Relaxed surfaces of Zr4TaN4 (I4/m)

Miller indices refer to the conventional cell with roughly a = 7.1 Å, c = 4.7 Å. A slab's termination, or an adsorbate's site, needn't be the most stable one. Unless it was free, the lattice is the bulk crystal's, which may come from another functional.

A (310) slab (20 N, 5 Ta and 20 Zr atoms), relaxed in r2SCAN:
45
Lattice="4.6384 0 0 2.3192 11.2043 0 0 0 24.0352" pbc="T T F"
N 4.638 0.106 7.418
N 4.638 4.369 7.444
N 2.319 6.709 7.415
N 4.639 8.983 7.441
Zr 2.319 4.483 7.624
Zr 4.638 6.733 7.594
Zr 2.319 8.978 7.589
Zr 4.638 11.168 7.611
Ta 4.639 2.232 7.76
N 4.639 6.77 9.749
Zr 2.319 2.234 9.771
N 4.638 2.233 9.785
N 2.319 4.508 9.803
Zr 4.638 4.504 9.77
Zr 2.319 6.748 9.777
Ta 4.638 8.965 9.769
N 4.638 11.146 9.772
Zr 2.319 11.182 9.789
Zr 2.319 0.009 11.978
Zr 4.638 2.238 12.02
N 2.319 2.285 12.012
Ta 2.319 4.482 12.018
N 2.319 6.679 12.023
Zr 4.638 6.725 12.015
N 4.639 8.964 11.962
N 0 -0.001 12.074
Zr 2.319 8.955 12.057
N 2.319 4.455 14.232
N 4.639 6.73 14.25
Zr 4.638 8.986 14.246
Zr 2.319 2.216 14.258
N 4.638 2.194 14.286
Zr 4.638 4.459 14.265
Zr 2.319 6.73 14.264
N 2.319 9.022 14.263
Ta 2.32 11.203 14.267
Ta 4.638 6.732 16.275
Zr 4.638 2.23 16.442
Zr 2.319 4.481 16.411
Zr 2.319 8.999 16.425
Zr 4.638 11.19 16.447
N 2.319 2.255 16.62
N 4.639 4.595 16.591
N 4.638 8.858 16.617
N 2.319 11.185 16.594

A (001) slab (20 N, 5 Ta and 20 Zr atoms), relaxed in r2SCAN:
45
Lattice="7.0862 0 0 0 7.0862 0 0 0 24.2768" pbc="T T F"
N 4.991 0.705 7.438
N 0.705 2.095 7.438
N 6.381 4.991 7.438
N 2.095 6.381 7.438
Zr 2.779 1.352 7.595
Zr 5.734 2.779 7.595
Zr 1.352 4.307 7.595
Zr 4.307 5.734 7.595
Ta 0 0 7.652
Zr 4.972 0.686 9.847
N 2.865 1.462 9.814
Zr 0.686 2.114 9.847
N 5.624 2.865 9.814
Ta 3.543 3.543 9.811
N 1.462 4.221 9.814
Zr 6.401 4.972 9.847
N 4.221 5.624 9.814
Zr 2.114 6.401 9.847
Ta 0 0 12.138
N 4.983 0.694 12.138
Zr 2.838 1.415 12.138
N 0.694 2.103 12.138
Zr 5.671 2.838 12.138
Zr 1.415 4.248 12.138
N 6.392 4.983 12.138
Zr 4.248 5.671 12.138
N 2.103 6.392 12.138
Zr 4.972 0.686 14.43
Zr 0.686 2.114 14.43
Zr 6.401 4.972 14.43
Zr 2.114 6.401 14.43
N 2.865 1.462 14.463
N 5.624 2.865 14.463
Ta 3.543 3.543 14.466
N 1.462 4.221 14.463
N 4.221 5.624 14.463
Ta 0 0 16.625
Zr 2.779 1.352 16.682
Zr 5.734 2.779 16.682
Zr 1.352 4.307 16.682
Zr 4.307 5.734 16.682
N 4.991 0.705 16.839
N 0.705 2.095 16.839
N 6.381 4.991 16.839
N 2.095 6.381 16.839

A (100) slab (24 N, 6 Ta and 24 Zr atoms), relaxed in r2SCAN:
54
Lattice="4.6384 0 0 0 14.1725 0 0 0 25.6293" pbc="T T F"
Ta 0 13.97 7.819
N 0 4.785 8.126
N 0 12.009 8.128
Zr 2.319 4.766 8.268
Zr 2.319 11.999 8.404
Zr 0 2.786 8.854
N 2.319 2.855 8.92
N 2.319 9.913 8.859
Zr 0 9.966 9.02
N 0 0.651 9.637
Zr 2.319 0.735 9.555
N 0 7.836 9.572
Zr 2.319 7.935 9.66
Zr 0 5.716 10.167
N 2.319 5.653 10.199
Zr 0 12.725 10.439
N 2.319 12.714 10.453
Ta 2.319 3.503 11.044
Ta 2.319 10.631 11.105
Zr 0 1.394 11.733
N 2.319 1.44 11.729
N 2.319 8.508 11.709
Zr 0 8.53 11.785
Zr 2.319 6.342 12.306
N 0 6.39 12.424
Zr 2.319 13.472 12.506
N 0 13.493 12.557
Zr 0 4.244 13.123
N 2.319 4.222 13.073
N 2.319 11.326 13.206
Zr 0 11.374 13.324
Zr 2.319 9.186 13.845
N 0 2.103 13.9
Zr 2.319 2.15 13.896
N 0 9.207 13.92
Ta 0 7.084 14.525
Ta 0 0.04 14.585
N 0 5.001 15.176
Zr 2.319 4.99 15.19
N 0 12.063 15.431
Zr 2.319 11.999 15.462
N 2.319 2.892 15.992
Zr 0 9.781 15.969
Zr 0 2.808 16.074
N 2.319 9.88 16.058
Zr 2.319 7.749 16.609
N 0 0.688 16.709
Zr 2.319 0.757 16.775
N 0 7.803 16.771
Zr 0 5.716 17.226
Zr 0 12.95 17.361
N 2.319 5.707 17.501
N 2.319 12.93 17.503
Ta 2.319 3.746 17.81

A (101) slab (12 N, 3 Ta and 12 Zr atoms), relaxed in r2SCAN:
27
Lattice="5.5214 0 0 0.9741 5.4348 0 0 0 25.8686" pbc="T T F"
Zr 5.587 2.945 7.661
N 4.763 4.81 8.017
Zr 2.798 1.266 8.325
N 1.795 3.45 8.647
Ta 5.517 0.04 9.037
N 4.583 1.994 9.394
Zr 3.572 3.982 9.76
N 1.804 0.602 10.186
Zr 0.879 2.558 10.624
Zr 3.639 1.205 11.363
N 2.76 3.198 11.794
Zr 1.828 5.213 12.16
N 5.434 1.828 12.586
Ta 4.547 3.805 12.934
N 2.687 0.347 13.283
Zr 1.746 2.396 13.709
N 0.813 4.411 14.075
Zr 4.481 0.97 14.505
Zr 2.695 5.052 15.245
N 0.795 1.572 15.682
Zr 5.522 3.627 16.109
N 3.537 0.181 16.475
Ta 2.604 2.134 16.831
N 1.778 4.16 17.222
Zr 5.322 0.909 17.544
N 4.331 2.799 17.852
Zr 3.508 4.664 18.207

A (321) slab (24 N, 6 Ta and 24 Zr atoms), relaxed in r2SCAN:
54
Lattice="5.5214 0 0 0.6507 11.6555 0 0 0 25.4811" pbc="T T F"
Zr 0.741 1.709 7.665
N 3.963 9.059 7.864
Zr 1.732 4.8 7.983
N 4.624 0.602 8.211
N 5.459 3.592 8.342
Ta 2.671 7.728 8.433
Zr 3.621 10.972 8.538
N 0.821 6.65 8.692
Zr 3.583 2.434 8.913
Zr 4.566 5.44 9.278
N 1.772 1.173 9.458
Zr 5.398 8.521 9.527
N 2.655 4.289 9.89
Ta 0.696 11.652 10.03
N 3.549 7.365 10.183
Zr 0.86 3.095 10.442
N 4.387 10.481 10.499
Zr 1.688 6.157 10.803
Zr 2.523 9.28 11.11
N 5.343 4.962 11.307
Zr 2.704 0.711 11.457
N 0.717 8.084 11.658
Ta 3.56 3.798 11.831
N 1.568 11.182 11.988
Zr 4.445 6.907 12.176
N 1.783 2.612 12.412
Zr 5.259 10.002 12.497
Zr 5.46 1.399 12.984
N 3.415 8.79 13.069
Zr 0.753 4.495 13.305
N 3.63 0.22 13.493
Ta 1.638 7.603 13.651
N 4.481 3.317 13.823
Zr 2.494 10.69 14.024
N 5.376 6.44 14.174
Zr 2.675 2.121 14.371
Zr 3.51 5.244 14.678
N 0.811 0.921 14.982
Zr 4.338 8.307 15.039
N 1.649 4.036 15.299
Ta 5.152 11.406 15.451
N 2.543 7.112 15.591
Zr 5.321 2.88 15.954
N 3.426 10.229 16.024
Zr 0.632 5.962 16.203
Zr 1.615 8.967 16.568
N 4.377 4.752 16.789
Zr 1.577 0.429 16.943
Ta 2.527 3.674 17.048
N 5.261 7.809 17.139
N 6.096 10.8 17.27
Zr 3.466 6.601 17.498
N 1.235 2.343 17.617
Zr 4.457 9.692 17.816

A (201) slab (32 N, 8 Ta and 32 Zr atoms), relaxed in r2SCAN with the first 31 atoms held:
72
Lattice="7.0862 0 0 0 11.6736 0 0 0 27.955" pbc="T T F"
N 1.449 4.414 11.712
Zr 4.949 10.26 11.723
Zr 5.68 1.722 12.008
N 2.094 7.568 12.02
Zr 6.38 4.848 12.279
N 2.851 10.71 12.314
Ta 0 7.988 12.57
N 4.235 5.265 12.826
Zr 0.707 11.128 12.86
Zr 1.406 2.58 13.131
N 4.993 8.407 13.119
Zr 2.137 5.716 13.416
N 5.637 11.561 13.428
N 6.395 3.031 13.721
Zr 2.836 8.841 13.687
Ta 3.543 0.308 13.977
N 0.692 9.259 14.233
Zr 4.25 3.448 14.268
N 1.449 0.728 14.527
Zr 4.949 6.574 14.539
N 2.094 3.882 14.836
Zr 5.68 9.709 14.824
Zr 6.38 1.161 15.095
N 2.851 7.024 15.129
Ta 0 4.302 15.385
N 4.235 1.579 15.641
Zr 0.707 7.442 15.675
N 4.993 4.721 15.935
Zr 1.406 10.567 15.947
Zr 2.137 2.03 16.232
N 5.637 7.875 16.243
Zr 1.257 9.726 7.786
N 6.422 10.31 8.178
Zr 4.343 10.606 8.737
N 1.284 8.018 8.919
Zr 4.889 2.33 9.121
N 2.058 11.119 9.126
N 2.926 2.719 9.653
Zr 6.373 8.54 9.68
Ta 7.059 11.636 9.724
N 4.232 8.879 9.994
Zr 0.827 3.053 10.097
N 4.948 0.469 10.235
Zr 1.336 6.371 10.33
N 5.579 3.564 10.594
Zr 2.176 9.329 10.635
Zr 2.75 0.74 10.734
N 6.403 6.676 10.902
Ta 3.507 4.058 11.179
N 0.676 1.285 11.406
Zr 4.306 7.139 11.435
Zr 2.772 5.188 16.545
N 6.397 10.975 16.544
Ta 3.554 8.251 16.782
N 0.661 5.576 17.026
Zr 4.294 11.504 17.18
Zr 4.979 2.913 17.297
N 1.48 8.719 17.367
Zr 5.7 5.958 17.554
N 2.134 0.181 17.714
N 2.845 3.336 17.886
Zr 6.245 9.221 17.875
Ta 0.042 0.593 18.195
N 4.16 9.565 18.335
Zr 0.704 3.913 18.545
N 5.066 1.063 18.788
Zr 2.197 9.952 18.85
N 5.701 4.325 19.153
Zr 2.681 1.664 19.322
Ta 3.699 4.469 19.373
N 0.621 1.992 19.716
Zr 5.728 2.38 20.196

A (100) slab (12 N, 3 Ta and 12 Zr atoms), relaxed in r2SCAN with the first 9 atoms held:
27
Lattice="4.6384 0 0 0 7.0862 0 0 0 24.9377" pbc="T T F"
N 2.319 1.449 11.043
Zr 0 1.406 11.058
N 0 6.395 11.801
Zr 2.319 6.38 11.758
N 2.319 4.235 12.445
Zr 0 4.25 12.488
N 0 2.094 13.203
Zr 2.319 2.137 13.188
Ta 0 0 13.895
N 0 4.786 7.482
Zr 2.319 4.767 7.628
N 2.319 2.802 8.166
Zr 0 2.837 8.362
N 0 0.71 8.89
Zr 2.319 0.779 9.003
Zr 0 5.725 9.552
N 2.319 5.666 9.597
Ta 2.319 3.554 10.357
N 0 5.006 14.539
Zr 2.319 4.996 14.568
N 2.319 2.83 15.31
Zr 0 2.729 15.385
N 0 0.637 16.019
Zr 2.319 0.654 16.131
Zr 0 5.662 16.59
N 2.319 5.671 16.907
Ta 2.319 3.695 17.119

A (123) slab (32 N, 8 Ta and 32 Zr atoms), relaxed in r2SCAN:
72
Lattice="5.5214 0 0 -0.9741 15.1788 0 0 0 27.5034" pbc="T T F"
Zr 2.994 0.687 7.703
N 4.626 1.768 8.32
N 2.93 14.145 8.294
Ta 0.141 -0.001 8.932
Zr 0.795 2.957 8.935
Zr 1.928 6.031 9.031
Zr 3.718 12.316 8.978
N 1.863 1.143 9.561
N 2.747 4.226 9.588
N -0.08 13.26 9.574
N 3.611 7.041 9.67
Zr 3.597 2.336 10.238
Ta 4.591 5.265 10.249
Zr -0.221 8.271 10.277
Zr 1.693 14.314 10.261
Zr 0.831 11.312 10.4
N -0.047 3.351 10.949
N 0.807 6.391 10.907
N 2.675 12.384 10.948
N 1.714 9.436 10.981
Zr 2.58 7.578 11.608
Ta 3.515 10.498 11.635
Zr 0.885 1.397 11.663
Zr 1.707 4.449 11.688
Zr 4.47 13.545 11.725
N 4.451 8.612 12.311
N -0.159 11.62 12.324
N 2.677 2.466 12.377
N 0.836 14.667 12.421
Zr -0.135 6.66 13.017
Ta 3.591 0.583 13.074
Zr 4.483 3.602 13.05
Zr 0.718 9.693 13.078
Zr 1.725 12.733 13.071
N 5.379 1.679 13.713
N 1.682 7.718 13.727
N 0.793 4.743 13.791
N 3.516 13.882 13.776
Ta 2.581 5.838 14.429
Zr 3.473 8.867 14.433
Zr 4.48 11.908 14.425
Zr 1.69 2.82 14.453
Zr -0.189 14.94 14.487
N 3.495 3.956 15.126
N 4.362 6.934 15.082
N -0.165 9.981 15.179
N 0.747 12.988 15.192
Zr 4.466 1.972 15.815
Zr -0.235 5.024 15.84
Zr 0.728 8.056 15.778
Ta 1.683 11.103 15.869
Zr 2.617 14.023 15.895
N 3.484 12.164 16.523
N 5.365 0.03 16.596
N 0.698 3.071 16.554
N 2.523 9.217 16.555
Zr 4.367 10.288 17.104
Zr 3.505 7.286 17.243
Zr -0.102 13.329 17.226
Ta 1.581 1.157 17.254
Zr 2.575 4.086 17.265
N 1.586 14.559 17.833
N 3.425 2.195 17.915
N 4.309 5.278 17.943
N -0.244 8.34 17.93
Zr 4.244 0.39 18.473
Zr 1.48 9.284 18.526
Zr -0.144 3.465 18.568
Ta 0.509 6.422 18.572
N 1.547 4.653 19.183
N 2.268 7.455 19.209
Zr 3.178 5.734 19.8

A (132) slab (28 N, 7 Ta and 28 Zr atoms), relaxed in r2SCAN with the first 26 atoms held:
63
Lattice="5.5214 0 0 -1.6248 13.0883 0 0 0 27.5674" pbc="T T F"
N 3.736 2.935 11.707
Zr 0.2 9.483 11.681
N 1.049 4.483 12.03
Zr 2.979 11.064 12.01
N 3.822 6.122 12.314
Zr 0.267 12.629 12.335
N 1.135 7.671 12.638
Zr 4.671 1.123 12.664
Ta 1.948 2.708 12.978
Zr 4.747 4.292 13.292
N 1.137 10.832 13.318
Zr 2.005 5.874 13.621
N 3.971 12.381 13.641
N 2.848 0.932 13.926
Zr -0.707 7.439 13.946
N 0.161 2.481 14.249
Zr 2.072 9.021 14.275
Ta -0.651 10.606 14.589
N 0.163 5.642 14.93
Zr 2.148 12.19 14.904
Zr 1.031 0.684 15.233
N 2.997 7.191 15.253
N 0.249 8.83 15.538
Zr 3.84 2.249 15.558
Zr 1.098 3.83 15.887
N 3.083 10.379 15.861
Zr 1.083 1.973 7.749
Zr 3.895 3.679 8.06
N 1.753 0.222 8.543
N 4.766 1.816 8.755
N 2.018 3.393 9.053
Zr 3.78 9.849 9.314
N 4.672 4.933 9.487
Zr 1.091 11.634 9.466
Ta -1.585 13.072 9.736
Zr 3.004 1.546 10.032
N -0.963 8.178 10.233
Zr 0.174 3.165 10.424
N 2.026 9.641 10.408
Zr 2.851 4.665 10.724
N -0.725 11.268 10.671
Zr -0.007 6.33 10.933
N 2.105 12.797 11.03
Ta 2.84 7.871 11.387
Ta 3.95 5.447 16.169
N 4.732 0.491 16.552
Zr 1.213 6.949 16.59
N 2.029 2.053 16.899
Zr 3.919 8.564 16.897
Zr 1.184 10.189 17.082
N 4.788 3.666 17.154
N 2.237 5.127 17.332
Zr 3.923 11.741 17.55
Ta 2.93 0.282 17.831
Zr 0.234 1.678 18.123
N 2.067 8.348 18.171
Zr 3.057 3.485 18.261
N -0.646 9.967 18.447
N 2.126 11.587 18.806
N -0.433 13.075 18.996
Ta 0.394 8.445 19.27
Zr 2.983 9.733 19.657
Zr 0.321 11.344 19.884
